Relaxed structures from a DFT study of interstitial He at the 1/2⟨111⟩ 71° mixed dislocation in Mo (Im-3m)

They can include metastable forms and reference structures, such as a clean host or a free molecule. Learned potentials proposed many of the starting structures, and made any amorphous part.

The defect in the dipole's cell (HeMo609), relaxed in PBEsol with the first 417 atoms held:
610
Lattice="37.2058 0 -0.4518 1.2365 31.0146 0.4354 0 0 8.1315" pbc="T T T"
Mo 36.503 13.11 -0.17
Mo 28.993 4.07 -0.117
Mo 36.82 4.25 -0.085
Mo 21.181 4.267 -0.144
Mo 25.13 6.333 -0.12
Mo 32.86 6.316 -0.112
Mo 17.371 6.608 -0.111
Mo 28.992 8.49 -0.117
Mo 36.648 8.634 -0.127
Mo 21.357 8.67 -0.1
Mo 32.789 10.741 -0.128
Mo 25.204 10.775 -0.101
Mo 28.992 12.929 -0.115
Mo 21.506 13.174 -0.055
Mo 13.905 9.036 0.001
Mo 17.725 11.089 -0.047
Mo 14.124 13.567 0.037
Mo 17.855 15.637 0.018
Mo 10.41 11.468 0.111
Mo 10.399 15.875 0.106
Mo 6.924 9.01 0.228
Mo 6.688 13.537 0.182
Mo 2.95 15.581 0.2
Mo 3.434 6.584 0.337
Mo 3.089 11.046 0.273
Mo 3.693 2.279 0.429
Mo 7.634 4.643 0.438
Mo 7.77 0.3 0.521
Mo 15.705 0.194 0.643
Mo 11.747 2.535 0.604
Mo 19.779 2.158 0.719
Mo 15.888 4.507 0.737
Mo 11.963 6.821 0.708
Mo 35.569 2.031 0.842
Mo 31.592 4.093 0.797
Mo 23.794 4.17 0.767
Mo 27.705 6.286 0.785
Mo 35.445 6.386 0.794
Mo 19.969 6.503 0.786
Mo 31.546 8.502 0.784
Mo 23.896 8.584 0.795
Mo 16.336 8.886 0.841
Mo 27.727 10.72 0.792
Mo 35.31 10.815 0.764
Mo 20.198 10.967 0.831
Mo 31.505 12.939 0.774
Mo 23.987 13.062 0.827
Mo 16.582 13.432 0.902
Mo 20.321 15.509 0.894
Mo 5.072 28.987 0.946
Mo 9.275 9.206 1.041
Mo 12.848 11.391 0.952
Mo 9.16 13.642 1.036
Mo 12.898 15.846 0.98
Mo 16.654 17.957 0.961
Mo 9.136 18.08 1.014
Mo 5.331 20.204 1.024
Mo 12.914 20.298 0.997
Mo 16.745 22.435 0.993
Mo 9.094 22.517 1.004
Mo 5.196 24.632 0.994
Mo 12.935 24.733 1.003
Mo 16.847 26.849 1.021
Mo 9.049 26.926 0.991
Mo 12.955 29.146 1.013
Mo 5.542 11.198 1.137
Mo 5.418 15.718 1.07
Mo 6.079 6.699 1.244
Mo 1.978 8.735 1.219
Mo 1.771 13.242 1.159
Mo 2.253 4.361 1.279
Mo 2.436 0.066 1.365
Mo 6.379 2.417 1.367
Mo 10.411 0.344 1.469
Mo 10.405 4.759 1.465
Mo 18.37 0.067 1.57
Mo 22.428 2.039 1.639
Mo 14.434 2.425 1.569
Mo 37.691 15.438 1.589
Mo 26.396 4.1 1.68
Mo 34.199 4.157 1.712
Mo 18.549 4.379 1.656
Mo 30.28 6.28 1.691
Mo 22.553 6.41 1.687
Mo 14.726 6.717 1.691
Mo 26.442 8.519 1.693
Mo 34.1 8.553 1.686
Mo 18.83 8.77 1.719
Mo 30.258 10.707 1.687
Mo 22.694 10.862 1.719
Mo 26.483 12.975 1.71
Mo 34.012 13.005 1.66
Mo 15.277 11.234 1.798
Mo 19.039 13.299 1.776
Mo 22.786 15.382 1.77
Mo 19.135 17.845 1.843
Mo 11.562 9.219 1.891
Mo 11.65 13.653 1.893
Mo 7.902 15.827 1.942
Mo 15.384 15.757 1.855
Mo 11.649 18.09 1.903
Mo 15.437 20.244 1.889
Mo 7.852 20.278 1.916
Mo 19.283 22.349 1.888
Mo 3.993 22.384 1.915
Mo 11.648 22.529 1.905
Mo 7.78 24.703 1.9
Mo 15.511 24.686 1.909
Mo 3.821 26.769 1.873
Mo 19.46 26.752 1.932
Mo 11.648 26.949 1.905
Mo 7.714 29.086 1.871
Mo 15.577 29.082 1.937
Mo 7.973 11.368 1.982
Mo 4.231 13.387 2.03
Mo 4.138 17.908 1.959
Mo 0.83 6.478 2.149
Mo 4.482 8.855 2.097
Mo 0.609 10.919 2.105
Mo 1.02 2.149 2.216
Mo 4.919 4.491 2.198
Mo 8.834 6.815 2.218
Mo 5.109 0.192 2.293
Mo 9.07 2.532 2.331
Mo 13.05 0.301 2.416
Mo 17.114 2.289 2.507
Mo 13.177 4.653 2.495
Mo 36.503 13.11 2.54
Mo 28.993 4.07 2.593
Mo 36.82 4.25 2.625
Mo 21.181 4.267 2.567
Mo 25.13 6.333 2.59
Mo 32.86 6.316 2.599
Mo 17.371 6.608 2.6
Mo 28.992 8.49 2.594
Mo 36.648 8.634 2.584
Mo 21.357 8.67 2.61
Mo 32.789 10.741 2.583
Mo 25.204 10.775 2.61
Mo 28.992 12.929 2.596
Mo 13.905 9.036 2.712
Mo 17.725 11.089 2.663
Mo 21.506 13.174 2.656
Mo 14.124 13.567 2.748
Mo 17.855 15.637 2.729
Mo 10.41 11.467 2.822
Mo 10.399 15.875 2.816
Mo 6.629 18.014 2.839
Mo 14.158 18.044 2.789
Mo 17.947 20.157 2.78
Mo 10.383 20.311 2.812
Mo 6.541 22.465 2.813
Mo 14.199 22.5 2.805
Mo 18.088 24.609 2.811
Mo 10.36 24.739 2.807
Mo 6.441 26.862 2.786
Mo 14.244 26.919 2.819
Mo 10.339 29.147 2.796
Mo 6.924 9.01 2.939
Mo 6.688 13.537 2.893
Mo 2.95 15.581 2.911
Mo 18.212 28.98 2.86
Mo 3.434 6.584 3.047
Mo 3.089 11.046 2.983
Mo 3.693 2.279 3.139
Mo 7.634 4.643 3.148
Mo 7.77 0.3 3.232
Mo 11.747 2.535 3.315
Mo 15.705 0.194 3.353
Mo 19.779 2.158 3.43
Mo 15.888 4.507 3.448
Mo 11.963 6.821 3.419
Mo 31.592 4.093 3.508
Mo 23.794 4.17 3.477
Mo 27.705 6.286 3.495
Mo 35.445 6.386 3.505
Mo 19.969 6.503 3.497
Mo 31.546 8.502 3.495
Mo 23.896 8.584 3.505
Mo 27.727 10.72 3.502
Mo 35.31 10.815 3.475
Mo 20.198 10.967 3.542
Mo 31.505 12.939 3.485
Mo 23.987 13.062 3.537
Mo 35.569 2.031 3.553
Mo 16.336 8.886 3.552
Mo 16.582 13.432 3.612
Mo 20.321 15.509 3.605
Mo 12.848 11.391 3.662
Mo 9.16 13.642 3.746
Mo 12.898 15.846 3.691
Mo 16.654 17.957 3.672
Mo 9.136 18.08 3.725
Mo 5.331 20.204 3.735
Mo 12.914 20.298 3.707
Mo 16.745 22.435 3.704
Mo 9.094 22.517 3.714
Mo 5.196 24.632 3.704
Mo 12.935 24.733 3.714
Mo 16.847 26.849 3.732
Mo 9.049 26.926 3.701
Mo 5.072 28.987 3.657
Mo 12.955 29.146 3.724
Mo 9.274 9.205 3.752
Mo 5.542 11.198 3.848
Mo 5.418 15.718 3.78
Mo 1.978 8.735 3.929
Mo 1.771 13.242 3.869
Mo 2.253 4.361 3.99
Mo 6.079 6.699 3.954
Mo 2.436 0.066 4.075
Mo 6.379 2.417 4.078
Mo 10.411 0.344 4.179
Mo 10.405 4.759 4.176
Mo 18.37 0.067 4.28
Mo 22.428 2.039 4.349
Mo 14.434 2.425 4.279
Mo 37.691 15.438 4.299
Mo 26.396 4.1 4.39
Mo 34.199 4.157 4.423
Mo 18.549 4.379 4.367
Mo 30.28 6.28 4.402
Mo 22.553 6.41 4.398
Mo 14.726 6.717 4.402
Mo 26.442 8.519 4.404
Mo 34.1 8.553 4.396
Mo 18.83 8.77 4.429
Mo 30.258 10.707 4.397
Mo 22.694 10.862 4.429
Mo 26.483 12.975 4.42
Mo 34.012 13.005 4.37
Mo 15.277 11.234 4.509
Mo 19.039 13.299 4.487
Mo 22.786 15.382 4.48
Mo 11.562 9.219 4.602
Mo 11.65 13.653 4.603
Mo 15.384 15.757 4.565
Mo 19.135 17.845 4.553
Mo 11.649 18.09 4.613
Mo 15.437 20.244 4.6
Mo 7.852 20.278 4.627
Mo 19.283 22.349 4.599
Mo 3.993 22.384 4.626
Mo 11.648 22.529 4.616
Mo 7.78 24.703 4.61
Mo 15.511 24.686 4.619
Mo 3.821 26.769 4.584
Mo 19.46 26.752 4.642
Mo 11.648 26.949 4.616
Mo 7.714 29.086 4.581
Mo 15.577 29.082 4.647
Mo 7.973 11.368 4.693
Mo 4.231 13.387 4.741
Mo 7.902 15.827 4.653
Mo 4.138 17.908 4.669
Mo 4.482 8.855 4.808
Mo 0.609 10.919 4.816
Mo 1.02 2.149 4.926
Mo 4.919 4.491 4.909
Mo 0.83 6.478 4.86
Mo 8.834 6.815 4.928
Mo 5.109 0.192 5.004
Mo 9.07 2.532 5.041
Mo 13.05 0.301 5.126
Mo 17.114 2.289 5.218
Mo 13.177 4.653 5.205
Mo 28.993 4.07 5.304
Mo 36.82 4.25 5.336
Mo 21.181 4.267 5.277
Mo 25.13 6.333 5.301
Mo 32.86 6.316 5.309
Mo 17.371 6.608 5.31
Mo 28.992 8.49 5.304
Mo 36.648 8.634 5.294
Mo 21.357 8.67 5.321
Mo 32.788 10.741 5.293
Mo 25.204 10.775 5.32
Mo 28.992 12.929 5.307
Mo 36.503 13.11 5.251
Mo 13.905 9.036 5.422
Mo 17.725 11.089 5.374
Mo 21.506 13.174 5.366
Mo 17.855 15.637 5.439
Mo 10.41 11.467 5.532
Mo 14.124 13.567 5.459
Mo 10.399 15.875 5.527
Mo 14.158 18.044 5.5
Mo 17.947 20.157 5.49
Mo 10.383 20.311 5.522
Mo 6.541 22.465 5.524
Mo 14.199 22.5 5.516
Mo 18.088 24.609 5.522
Mo 10.36 24.739 5.518
Mo 6.441 26.862 5.497
Mo 14.244 26.919 5.529
Mo 10.339 29.147 5.507
Mo 6.924 9.01 5.649
Mo 6.688 13.537 5.603
Mo 2.95 15.581 5.621
Mo 6.629 18.014 5.55
Mo 18.212 28.98 5.57
Mo 3.089 11.046 5.694
Mo 3.693 2.279 5.85
Mo 3.434 6.584 5.758
Mo 7.77 0.3 5.942
Mo 7.634 4.642 5.859
Mo 11.747 2.535 6.025
Mo 15.705 0.194 6.064
Mo 19.779 2.158 6.14
Mo 11.963 6.821 6.129
Mo 31.592 4.093 6.218
Mo 23.794 4.17 6.188
Mo 15.888 4.507 6.158
Mo 27.705 6.286 6.206
Mo 35.445 6.386 6.215
Mo 19.969 6.503 6.207
Mo 31.546 8.502 6.205
Mo 23.896 8.584 6.216
Mo 27.727 10.72 6.213
Mo 35.31 10.815 6.185
Mo 31.505 12.939 6.195
Mo 23.987 13.062 6.248
Mo 35.569 2.031 6.263
Mo 16.336 8.886 6.262
Mo 20.198 10.967 6.252
Mo 16.582 13.432 6.323
Mo 20.321 15.509 6.315
Mo 12.848 11.39 6.373
Mo 12.898 15.846 6.401
Mo 16.654 17.957 6.382
Mo 9.136 18.08 6.435
Mo 5.331 20.204 6.445
Mo 12.914 20.298 6.418
Mo 16.745 22.435 6.415
Mo 9.094 22.517 6.425
Mo 5.196 24.632 6.415
Mo 12.935 24.733 6.424
Mo 16.847 26.849 6.442
Mo 9.049 26.926 6.412
Mo 5.072 28.987 6.367
Mo 12.955 29.146 6.434
Mo 9.274 9.206 6.463
Mo 9.16 13.642 6.457
Mo 5.418 15.718 6.491
Mo 1.978 8.735 6.64
Mo 5.542 11.198 6.558
Mo 1.771 13.242 6.58
Mo 2.253 4.361 6.7
Mo 6.079 6.699 6.665
Mo 2.436 0.066 6.786
Mo 6.379 2.417 6.789
Mo 10.411 0.344 6.89
Mo 10.405 4.758 6.887
Mo 18.37 0.067 6.991
Mo 14.434 2.425 6.99
Mo 37.691 15.438 7.009
Mo 22.428 2.039 7.06
Mo 26.396 4.1 7.101
Mo 34.199 4.157 7.134
Mo 18.549 4.379 7.078
Mo 30.28 6.28 7.113
Mo 22.553 6.41 7.109
Mo 14.726 6.717 7.113
Mo 26.442 8.519 7.115
Mo 34.1 8.553 7.107
Mo 18.83 8.77 7.14
Mo 30.258 10.707 7.108
Mo 22.694 10.862 7.14
Mo 26.483 12.975 7.131
Mo 34.012 13.005 7.081
Mo 15.277 11.234 7.22
Mo 19.039 13.299 7.198
Mo 22.786 15.382 7.191
Mo 11.562 9.219 7.313
Mo 11.65 13.653 7.314
Mo 15.384 15.757 7.276
Mo 19.135 17.845 7.264
Mo 11.649 18.09 7.324
Mo 15.437 20.244 7.311
Mo 7.852 20.278 7.338
Mo 19.283 22.349 7.31
Mo 3.993 22.384 7.337
Mo 11.648 22.529 7.327
Mo 7.78 24.703 7.321
Mo 15.511 24.686 7.33
Mo 3.821 26.769 7.295
Mo 11.648 26.949 7.327
Mo 7.714 29.086 7.292
Mo 7.973 11.368 7.404
Mo 7.902 15.827 7.364
Mo 4.138 17.908 7.38
Mo 19.46 26.752 7.353
Mo 15.577 29.082 7.358
Mo 4.482 8.855 7.519
Mo 0.609 10.919 7.527
Mo 4.231 13.387 7.452
Mo 1.02 2.149 7.637
Mo 4.919 4.491 7.62
Mo 0.83 6.478 7.571
Mo 8.834 6.815 7.639
Mo 5.109 0.192 7.715
Mo 13.05 0.301 7.837
Mo 9.07 2.532 7.752
Mo 17.114 2.289 7.929
Mo 13.177 4.653 7.916
Mo 14.158 18.044 8.211
Mo 17.947 20.157 8.201
Mo 10.383 20.311 8.233
Mo 6.541 22.465 8.235
Mo 14.199 22.5 8.227
Mo 18.088 24.609 8.233
Mo 10.36 24.739 8.229
Mo 6.441 26.862 8.208
Mo 14.244 26.919 8.24
Mo 10.339 29.147 8.218
Mo 6.629 18.014 8.261
Mo 18.212 28.98 8.281
Mo 32.738 15.191 -0.154
Mo 25.065 1.937 -0.149
Mo 32.925 1.934 -0.081
Mo 25.256 15.261 -0.067
Mo 21.601 17.718 0.012
Mo 25.358 19.782 -0.009
Mo 21.801 22.246 0.071
Mo 25.846 24.301 0.09
Mo 22.081 26.644 0.133
Mo 26.199 28.601 0.22
Mo 22.269 30.955 0.218
Mo 30.262 26.267 0.324
Mo 30.23 30.668 0.324
Mo 34.27 28.61 0.427
Mo 38.208 30.956 0.425
Mo 34.629 24.32 0.529
Mo 35.104 19.817 0.647
Mo 35.223 15.3 0.718
Mo 31.399 21.769 0.718
Mo 27.686 1.871 0.776
Mo 27.742 15.171 0.807
Mo 31.482 17.372 0.752
Mo 27.789 19.621 0.833
Mo 24.058 17.583 0.886
Mo 20.44 20.049 0.958
Mo 24.286 22.128 0.952
Mo 1.465 22.281 1.02
Mo 20.665 24.515 1.005
Mo 1.193 26.662 0.961
Mo 1.666 17.774 1.081
Mo 28.39 24.185 1.092
Mo 24.731 26.522 1.055
Mo 20.857 28.864 1.069
Mo 24.935 30.829 1.146
Mo 28.895 28.471 1.187
Mo 32.87 30.717 1.27
Mo 33.046 26.393 1.354
Mo 36.958 28.749 1.361
Mo 37.558 19.969 1.513
Mo 33.745 21.995 1.539
He 30.1 23.823 1.458
Mo 37.226 24.437 1.452
Mo 33.953 17.481 1.604
Mo 30.3 1.87 1.704
Mo 30.241 15.142 1.682
Mo 30.23 19.542 1.675
Mo 26.516 17.448 1.751
Mo 22.909 19.925 1.837
Mo 26.702 21.964 1.797
Mo 23.245 24.413 1.903
Mo 27.42 26.389 2.022
Mo 23.517 28.738 1.993
Mo 27.594 30.713 2.086
Mo 31.578 28.478 2.175
Mo 35.534 30.831 2.207
Mo 32.079 24.17 2.331
Mo 35.743 26.539 2.302
Mo 36.174 22.162 2.397
Mo 36.412 17.629 2.469
Mo 32.671 19.647 2.517
Mo 25.065 1.937 2.562
Mo 32.925 1.934 2.629
Mo 32.739 15.191 2.556
Mo 25.256 15.261 2.644
Mo 28.991 17.363 2.605
Mo 29.044 21.766 2.618
Mo 21.601 17.718 2.723
Mo 25.355 19.777 2.704
Mo 2.42 28.873 2.736
Mo 2.83 20.097 2.845
Mo 21.802 22.246 2.783
Mo 25.859 24.301 2.821
Mo 2.613 24.541 2.799
Mo 22.082 26.643 2.845
Mo 26.199 28.603 2.934
Mo 22.269 30.955 2.928
Mo 30.237 26.247 3.038
Mo 30.231 30.668 3.032
Mo 34.272 28.613 3.137
Mo 38.208 30.956 3.135
Mo 34.593 24.323 3.252
Mo 35.222 15.3 3.429
Mo 35.103 19.82 3.358
Mo 31.361 21.824 3.431
Mo 27.686 1.871 3.486
Mo 27.743 15.171 3.518
Mo 31.481 17.374 3.462
Mo 27.791 19.63 3.543
Mo 24.058 17.585 3.597
Mo 20.44 20.05 3.669
Mo 24.289 22.13 3.664
Mo 1.465 22.28 3.73
Mo 20.664 24.516 3.715
Mo 1.193 26.663 3.671
Mo 1.665 17.775 3.792
Mo 24.732 26.522 3.766
Mo 20.858 28.864 3.78
Mo 28.612 24.206 3.85
Mo 28.899 28.471 3.898
Mo 24.934 30.828 3.857
Mo 32.871 30.719 3.981
Mo 33.035 26.404 4.083
Mo 36.958 28.747 4.071
Mo 37.556 19.97 4.224
Mo 37.229 24.437 4.161
Mo 33.953 17.482 4.315
Mo 33.721 22.008 4.253
Mo 30.3 1.871 4.415
Mo 30.242 15.144 4.393
Mo 30.233 19.548 4.387
Mo 26.516 17.448 4.463
Mo 22.91 19.925 4.548
Mo 26.719 21.986 4.512
Mo 23.252 24.413 4.616
Mo 27.443 26.371 4.721
Mo 23.518 28.739 4.702
Mo 27.593 30.716 4.797
Mo 31.575 28.477 4.882
Mo 35.535 30.831 4.918
Mo 31.859 24.197 5.012
Mo 35.742 26.536 5.012
Mo 36.172 22.165 5.104
Mo 36.412 17.63 5.178
Mo 32.671 19.653 5.221
Mo 25.066 1.936 5.273
Mo 32.924 1.933 5.34
Mo 32.739 15.19 5.266
Mo 28.99 17.363 5.313
Mo 29.07 21.79 5.32
Mo 25.257 15.261 5.354
Mo 21.601 17.718 5.433
Mo 25.36 19.783 5.413
Mo 2.42 28.873 5.446
Mo 21.802 22.246 5.493
Mo 25.892 24.305 5.519
Mo 2.61 24.541 5.509
Mo 2.829 20.097 5.555
Mo 22.083 26.645 5.555
Mo 26.203 28.599 5.644
Mo 22.269 30.955 5.64
Mo 30.23 30.668 5.744
Mo 30.247 26.236 5.756
Mo 34.273 28.614 5.849
Mo 38.208 30.955 5.846
Mo 34.6 24.323 5.958
Mo 35.222 15.301 6.139
Mo 35.103 19.817 6.069
Mo 27.687 1.871 6.197
Mo 27.742 15.169 6.229
Mo 31.483 17.375 6.173
Mo 31.368 21.816 6.158
Mo 24.058 17.584 6.308
Mo 27.789 19.627 6.258
Mo 20.439 20.049 6.379
Mo 24.291 22.13 6.372
Mo 1.465 22.279 6.441
Mo 20.667 24.516 6.425
Mo 1.194 26.664 6.383
Mo 1.665 17.775 6.503
Mo 28.645 24.189 6.502
Mo 24.732 26.523 6.47
Mo 20.858 28.864 6.491
Mo 28.893 28.471 6.609
Mo 24.935 30.828 6.567
Mo 32.871 30.719 6.691
Mo 33.042 26.389 6.778
Mo 36.957 28.748 6.781
Mo 37.557 19.97 6.933
Mo 37.23 24.437 6.868
Mo 33.955 17.479 7.023
Mo 33.735 22.009 6.956
Mo 30.3 1.871 7.125
Mo 30.241 15.144 7.102
Mo 30.23 19.537 7.088
Mo 26.516 17.45 7.171
Mo 26.725 21.987 7.223
Mo 22.911 19.927 7.257
Mo 23.251 24.412 7.322
Mo 27.446 26.375 7.423
Mo 23.519 28.737 7.413
Mo 27.594 30.713 7.507
Mo 31.575 28.479 7.594
Mo 35.536 30.832 7.629
Mo 31.956 24.198 7.673
Mo 35.746 26.539 7.721
Mo 36.176 22.161 7.814
Mo 36.412 17.63 7.889
Mo 32.667 19.653 7.934
Mo 28.991 17.361 8.025
Mo 29.071 21.777 8.03
Mo 2.612 24.54 8.22
Mo 2.421 28.873 8.157
Mo 2.83 20.097 8.266

The defect in the perfect supercell (HeMo216), relaxed in PBEsol with the first 18 atoms held:
217
Lattice="20.444 0 -0.9035 11.4997 19.9182 0 0 0 8.1315" pbc="T T T"
Mo 7.667 13.279 0
Mo 19.166 15.492 0
Mo 25.555 13.279 0.904
Mo 21.722 15.492 0.904
Mo 8.944 11.066 1.807
Mo 20.444 17.705 1.807
Mo 7.667 13.279 2.711
Mo 19.166 15.492 2.711
Mo 25.555 13.279 3.614
Mo 21.722 15.492 3.614
Mo 8.944 11.066 4.518
Mo 20.444 17.705 4.518
Mo 7.667 13.279 5.421
Mo 19.166 15.492 5.421
Mo 25.555 13.279 6.325
Mo 21.722 15.492 6.325
Mo 8.944 11.066 7.228
Mo 20.444 17.705 7.228
Mo 7.668 -0.001 0.001
Mo 19.142 2.052 -0.039
Mo 3.84 2.212 -0.003
Mo 11.497 2.211 0.001
Mo 7.671 4.427 0.001
Mo 15.304 4.432 -0.001
Mo 3.844 6.643 -0.001
Mo 11.494 6.641 0.001
Mo 19.167 6.66 0.001
Mo 7.667 8.855 0.001
Mo 15.329 8.859 0
Mo 23.004 8.861 0
Mo 11.499 11.066 0
Mo 19.166 11.07 0.002
Mo 15.333 13.279 -0.001
Mo 23 13.281 0.001
Mo 11.5 15.485 0
Mo 26.831 15.489 -0.001
Mo 15.336 17.702 -0.001
Mo 22.998 17.704 0
Mo 26.827 19.912 -0.003
He 19.452 3.886 0.441
Mo 10.221 0 0.904
Mo 6.392 2.212 0.903
Mo 14.048 2.211 0.907
Mo 2.574 4.429 0.911
Mo 10.218 4.426 0.906
Mo 6.393 6.642 0.905
Mo 14.043 6.646 0.905
Mo 21.732 6.654 0.897
Mo 10.221 8.854 0.904
Mo 17.886 8.861 0.902
Mo 6.39 11.068 0.905
Mo 14.053 11.069 0.904
Mo 21.722 11.07 0.904
Mo 10.223 13.277 0.904
Mo 17.89 13.28 0.903
Mo 14.057 15.489 0.905
Mo 10.222 17.693 0.902
Mo 17.89 17.704 0.904
Mo 25.552 17.702 0.903
Mo 14.06 19.91 0.906
Mo 29.378 19.891 0.906
Mo 17.727 4.481 0.952
Mo 1.295 2.204 1.806
Mo 8.946 2.212 1.808
Mo 16.604 2.2 1.809
Mo 5.119 4.426 1.807
Mo 12.768 4.427 1.809
Mo 8.944 6.641 1.809
Mo 16.59 6.66 1.814
Mo 5.115 8.856 1.808
Mo 12.773 8.857 1.808
Mo 20.447 8.859 1.81
Mo 16.61 11.07 1.808
Mo 24.279 11.07 1.807
Mo 12.778 13.277 1.808
Mo 20.445 13.281 1.807
Mo 8.943 15.486 1.808
Mo 16.612 15.491 1.808
Mo 24.276 15.492 1.807
Mo 12.78 17.697 1.808
Mo 28.106 17.697 1.809
Mo 16.614 19.916 1.807
Mo 24.275 19.915 1.808
Mo 20.535 4.474 1.923
Mo 7.669 0 2.71
Mo 3.841 2.21 2.712
Mo 11.497 2.213 2.712
Mo 19.16 2.204 2.723
Mo 7.67 4.427 2.711
Mo 15.308 4.428 2.724
Mo 3.842 6.647 2.712
Mo 11.495 6.641 2.712
Mo 19.159 6.651 2.712
Mo 7.668 8.855 2.711
Mo 15.328 8.861 2.714
Mo 23.004 8.86 2.709
Mo 11.499 11.067 2.711
Mo 19.166 11.07 2.711
Mo 15.334 13.279 2.712
Mo 23 13.28 2.712
Mo 11.5 15.489 2.711
Mo 26.832 15.49 2.709
Mo 15.335 17.702 2.711
Mo 22.999 17.704 2.71
Mo 11.508 19.902 2.719
Mo 26.829 19.912 2.712
Mo 10.222 -0.001 3.615
Mo 6.393 2.211 3.613
Mo 14.053 2.211 3.616
Mo 2.581 4.431 3.622
Mo 10.219 4.426 3.617
Mo 17.889 4.43 3.623
Mo 6.393 6.642 3.614
Mo 14.048 6.645 3.618
Mo 21.736 6.661 3.622
Mo 10.22 8.854 3.615
Mo 17.884 8.861 3.612
Mo 6.39 11.067 3.615
Mo 14.054 11.066 3.614
Mo 21.723 11.071 3.614
Mo 10.222 13.277 3.614
Mo 17.89 13.28 3.614
Mo 14.057 15.489 3.615
Mo 10.221 17.696 3.615
Mo 17.89 17.704 3.614
Mo 25.552 17.704 3.615
Mo 14.058 19.915 3.613
Mo 29.387 19.91 3.614
Mo 1.29 2.2 4.524
Mo 8.945 2.213 4.519
Mo 16.603 2.209 4.519
Mo 5.124 4.426 4.518
Mo 12.772 4.426 4.52
Mo 20.456 4.435 4.517
Mo 8.945 6.64 4.519
Mo 16.606 6.641 4.524
Mo 5.116 8.858 4.517
Mo 12.772 8.855 4.519
Mo 20.445 8.861 4.517
Mo 16.611 11.069 4.519
Mo 24.279 11.068 4.519
Mo 12.778 13.278 4.519
Mo 20.444 13.281 4.518
Mo 8.943 15.487 4.518
Mo 16.611 15.491 4.518
Mo 24.277 15.491 4.517
Mo 12.78 17.698 4.518
Mo 28.107 17.698 4.515
Mo 16.615 19.916 4.517
Mo 24.273 19.916 4.518
Mo 7.668 -0.001 5.421
Mo 3.84 2.21 5.421
Mo 11.497 2.21 5.421
Mo 19.169 2.212 5.414
Mo 7.668 4.427 5.422
Mo 15.326 4.428 5.423
Mo 3.844 6.646 5.421
Mo 11.495 6.642 5.422
Mo 19.161 6.657 5.414
Mo 7.668 8.854 5.422
Mo 15.329 8.858 5.421
Mo 23.006 8.865 5.423
Mo 11.499 11.067 5.421
Mo 19.166 11.07 5.421
Mo 15.333 13.279 5.421
Mo 22.999 13.28 5.422
Mo 11.499 15.487 5.42
Mo 26.831 15.489 5.42
Mo 15.337 17.704 5.421
Mo 22.999 17.705 5.421
Mo 11.499 19.911 5.417
Mo 26.83 19.916 5.422
Mo 10.221 -0.001 6.325
Mo 6.393 2.211 6.326
Mo 14.05 2.214 6.325
Mo 2.58 4.429 6.317
Mo 10.222 4.426 6.325
Mo 17.878 4.426 6.314
Mo 6.394 6.643 6.326
Mo 14.048 6.642 6.326
Mo 21.738 6.662 6.316
Mo 10.22 8.854 6.326
Mo 17.889 8.856 6.327
Mo 6.39 11.068 6.326
Mo 14.054 11.068 6.324
Mo 21.723 11.07 6.325
Mo 10.221 13.277 6.325
Mo 17.888 13.28 6.325
Mo 14.056 15.49 6.325
Mo 10.223 17.696 6.322
Mo 17.89 17.703 6.325
Mo 25.552 17.703 6.324
Mo 14.06 19.911 6.326
Mo 29.377 19.896 6.312
Mo 20.541 4.477 7.11
Mo 1.286 2.2 7.226
Mo 8.945 2.213 7.228
Mo 16.598 2.212 7.229
Mo 5.119 4.427 7.23
Mo 12.768 4.426 7.227
Mo 8.944 6.64 7.229
Mo 16.6 6.655 7.222
Mo 5.116 8.858 7.229
Mo 12.775 8.855 7.228
Mo 20.446 8.863 7.226
Mo 16.61 11.068 7.229
Mo 24.279 11.07 7.23
Mo 12.778 13.279 7.228
Mo 20.445 13.281 7.229
Mo 8.944 15.488 7.228
Mo 16.612 15.492 7.229
Mo 24.276 15.491 7.228
Mo 12.783 17.697 7.226
Mo 28.107 17.696 7.228
Mo 16.614 19.916 7.229
Mo 24.275 19.916 7.229
Mo 11.506 19.892 8.126
